Relaxed structures from a DFT study of HCl adsorbed on Si-terminated hexagonal MoSi2(10-11)

They can include metastable forms and reference structures, such as a clean host or a free molecule. Learned potentials proposed many of the starting structures, and made any amorphous part.

A slab (ClHMo18Si42), relaxed in rev-vdW-DF2 with the first 27 atoms held:
62
Lattice="10.3614 0 0 -1.1248 10.3002 0 0 0 22.5" pbc="T T F"
Si 4.466 0.665 6
Si 9.451 2.389 6.018
Si 7.545 4.098 6
Si 2.169 5.822 6.018
Si 0.262 7.532 6
Si 5.248 9.255 6.018
Si 1.502 1.751 6.596
Si 4.58 5.184 6.596
Si 7.659 8.617 6.596
Si 7.383 1.099 7.139
Mo 5.476 2.832 7.148
Si 0.1 4.532 7.139
Mo 8.555 6.265 7.148
Si 3.179 7.965 7.139
Mo 1.273 9.699 7.148
Mo 9.818 0.487 7.717
Mo 2.536 3.92 7.717
Mo 5.614 7.354 7.717
Si 3.408 1.566 8.296
Mo 8.417 3.292 8.287
Si 6.487 4.999 8.296
Mo 1.134 6.726 8.287
Si -0.796 8.433 8.296
Mo 4.213 10.159 8.287
Si 0.491 2.657 8.839
Si 3.57 6.09 8.839
Si 6.649 9.524 8.839
Si 1.391 0.373 9.374
Si 6.364 2.104 9.431
Si 4.471 3.806 9.373
Si 9.444 5.54 9.429
Si 7.549 7.24 9.374
Si 2.16 8.971 9.431
Si 8.768 1.48 10.084
Si 1.486 4.914 10.082
Si 4.565 8.348 10.086
Mo 2.343 2.558 10.477
Mo 5.424 5.992 10.478
Mo 8.5 9.425 10.477
Si 4.273 0.841 10.591
Si 7.353 4.273 10.589
Si 0.07 7.707 10.592
Mo 6.703 0.192 11.181
Mo 9.781 3.625 11.172
Mo 2.501 7.057 11.182
Mo 5.258 3.055 11.615
Mo 8.34 6.487 11.614
Mo 1.054 9.922 11.615
Si 0.317 1.284 11.835
Si 3.393 4.711 11.83
Si 6.478 8.149 11.832
Si 7.66 2.405 12.231
Si 0.379 5.834 12.23
Si 3.454 9.275 12.233
Si 8.78 0.022 12.829
Si 3.222 1.744 12.828
Si 1.483 3.455 12.833
Si 6.286 5.169 12.822
Si 4.572 6.891 12.828
Si 9.382 8.605 12.829
H 8.434 5.037 14.445
Cl 9.019 4.468 15.471

A slab (ClHMo18Si42), relaxed in rev-vdW-DF2 with the first 27 atoms held:
62
Lattice="10.3614 0 0 -1.1248 10.3002 0 0 0 22.5" pbc="T T F"
Si 4.466 0.665 6
Si 9.451 2.389 6.018
Si 7.545 4.098 6
Si 2.169 5.822 6.018
Si 0.262 7.532 6
Si 5.248 9.255 6.018
Si 1.502 1.751 6.596
Si 4.58 5.184 6.596
Si 7.659 8.617 6.596
Si 7.383 1.099 7.139
Mo 5.476 2.832 7.148
Si 0.1 4.532 7.139
Mo 8.555 6.265 7.148
Si 3.179 7.965 7.139
Mo 1.273 9.699 7.148
Mo 9.818 0.487 7.717
Mo 2.536 3.92 7.717
Mo 5.614 7.354 7.717
Si 3.408 1.566 8.296
Mo 8.417 3.292 8.287
Si 6.487 4.999 8.296
Mo 1.134 6.726 8.287
Si -0.796 8.433 8.296
Mo 4.213 10.159 8.287
Si 0.491 2.657 8.839
Si 3.57 6.09 8.839
Si 6.649 9.524 8.839
Si 1.392 0.373 9.373
Si 6.365 2.106 9.429
Si 4.47 3.807 9.374
Si 9.443 5.538 9.431
Si 7.549 7.239 9.374
Si 2.161 8.971 9.431
Si 8.769 1.48 10.082
Si 1.486 4.915 10.086
Si 4.565 8.347 10.084
Mo 2.345 2.558 10.478
Mo 5.421 5.992 10.477
Mo 8.5 9.425 10.477
Si 4.274 0.84 10.589
Si 7.353 4.274 10.591
Si 0.07 7.708 10.591
Mo 6.703 0.192 11.173
Mo 9.784 3.624 11.181
Mo 2.499 7.059 11.182
Mo 5.261 3.054 11.614
Mo 8.337 6.489 11.615
Mo 1.055 9.921 11.615
Si 0.314 1.277 11.831
Si 3.399 4.716 11.832
Si 6.475 8.15 11.835
Si 7.662 2.401 12.229
Si 0.375 5.842 12.233
Si 3.457 9.273 12.232
Si 8.767 0.021 12.833
Si 3.207 1.735 12.822
Si 1.493 3.458 12.829
Si 6.303 5.171 12.829
Si 4.576 6.889 12.829
Si 9.38 8.611 12.828
H 5.354 1.651 14.443
Cl 5.963 1.128 15.48

A slab (ClHMo18Si42), relaxed in rev-vdW-DF2 with the first 27 atoms held:
62
Lattice="10.3614 0 0 -1.1248 10.3002 0 0 0 22.5" pbc="T T F"
Si 4.466 0.665 6
Si 9.451 2.389 6.018
Si 7.545 4.098 6
Si 2.169 5.822 6.018
Si 0.262 7.532 6
Si 5.248 9.255 6.018
Si 1.502 1.751 6.596
Si 4.58 5.184 6.596
Si 7.659 8.617 6.596
Si 7.383 1.099 7.139
Mo 5.476 2.832 7.148
Si 0.1 4.532 7.139
Mo 8.555 6.265 7.148
Si 3.179 7.965 7.139
Mo 1.273 9.699 7.148
Mo 9.818 0.487 7.717
Mo 2.536 3.92 7.717
Mo 5.614 7.354 7.717
Si 3.408 1.566 8.296
Mo 8.417 3.292 8.287
Si 6.487 4.999 8.296
Mo 1.134 6.726 8.287
Si -0.796 8.433 8.296
Mo 4.213 10.159 8.287
Si 0.491 2.657 8.839
Si 3.57 6.09 8.839
Si 6.649 9.524 8.839
Si 1.391 0.373 9.374
Si 6.364 2.104 9.431
Si 4.47 3.806 9.374
Si 9.443 5.538 9.431
Si 7.55 7.239 9.373
Si 2.161 8.973 9.429
Si 8.768 1.482 10.086
Si 1.486 4.914 10.085
Si 4.565 8.347 10.082
Mo 2.342 2.558 10.477
Mo 5.421 5.992 10.477
Mo 8.503 9.425 10.478
Si 4.274 0.841 10.591
Si 7.352 4.274 10.591
Si 0.071 7.707 10.589
Mo 6.705 0.19 11.181
Mo 9.782 3.626 11.182
Mo 2.499 7.059 11.173
Mo 5.258 3.055 11.615
Mo 8.337 6.488 11.615
Mo 1.057 9.921 11.614
Si 0.32 1.282 11.832
Si 3.396 4.717 11.835
Si 6.472 8.144 11.831
Si 7.657 2.408 12.233
Si 0.378 5.839 12.232
Si 3.458 9.268 12.229
Si 8.775 0.025 12.829
Si 3.224 1.738 12.829
Si 1.496 3.455 12.829
Si 6.301 5.177 12.828
Si 4.563 6.888 12.833
Si 9.364 8.602 12.822
H 1.137 8.529 14.441
Cl 1.741 8.004 15.479

A slab (ClHMo18Si42), relaxed in rev-vdW-DF2 with the first 27 atoms held:
62
Lattice="10.3614 0 0 -1.1248 10.3002 0 0 0 22.5" pbc="T T F"
Si 4.466 0.665 6
Si 9.451 2.389 6.018
Si 7.545 4.098 6
Si 2.169 5.822 6.018
Si 0.262 7.532 6
Si 5.248 9.255 6.018
Si 1.502 1.751 6.596
Si 4.58 5.184 6.596
Si 7.659 8.617 6.596
Si 7.383 1.099 7.139
Mo 5.476 2.832 7.148
Si 0.1 4.532 7.139
Mo 8.555 6.265 7.148
Si 3.179 7.965 7.139
Mo 1.273 9.699 7.148
Mo 9.818 0.487 7.717
Mo 2.536 3.92 7.717
Mo 5.614 7.354 7.717
Si 3.408 1.566 8.296
Mo 8.417 3.292 8.287
Si 6.487 4.999 8.296
Mo 1.134 6.726 8.287
Si -0.796 8.433 8.296
Mo 4.213 10.159 8.287
Si 0.491 2.657 8.839
Si 3.57 6.09 8.839
Si 6.649 9.524 8.839
Si 1.389 0.369 9.37
Si 6.37 2.097 9.409
Si 4.475 3.806 9.367
Si 9.431 5.543 9.437
Si 7.548 7.239 9.386
Si 2.161 8.963 9.422
Si 1.465 4.913 10.049
Si 8.785 1.474 10.085
Si 4.569 8.344 10.079
Mo 2.329 2.564 10.492
Mo 5.449 5.983 10.518
Mo 8.504 9.417 10.47
Si 4.27 0.82 10.562
Si 7.338 4.279 10.593
Si 0.07 7.699 10.586
Mo 2.503 7.058 11.149
Mo 6.708 0.19 11.176
Mo 9.774 3.611 11.197
Mo 5.232 3.026 11.608
Mo 8.397 6.511 11.643
Mo 1.061 9.912 11.599
Si 3.274 4.684 11.807
Si 6.476 8.154 11.826
Si 0.32 1.257 11.856
Si 7.611 2.372 12.176
Si 0.44 5.843 12.229
Si 3.446 9.294 12.239
Si 8.812 0.027 12.841
Si 3.213 1.7 12.811
H 8.866 3.295 12.841
Si 4.492 6.992 12.822
Si 9.402 8.637 12.817
Si 1.472 3.447 12.885
Si 5.618 4.979 12.995
Cl 7.529 5.618 13.933
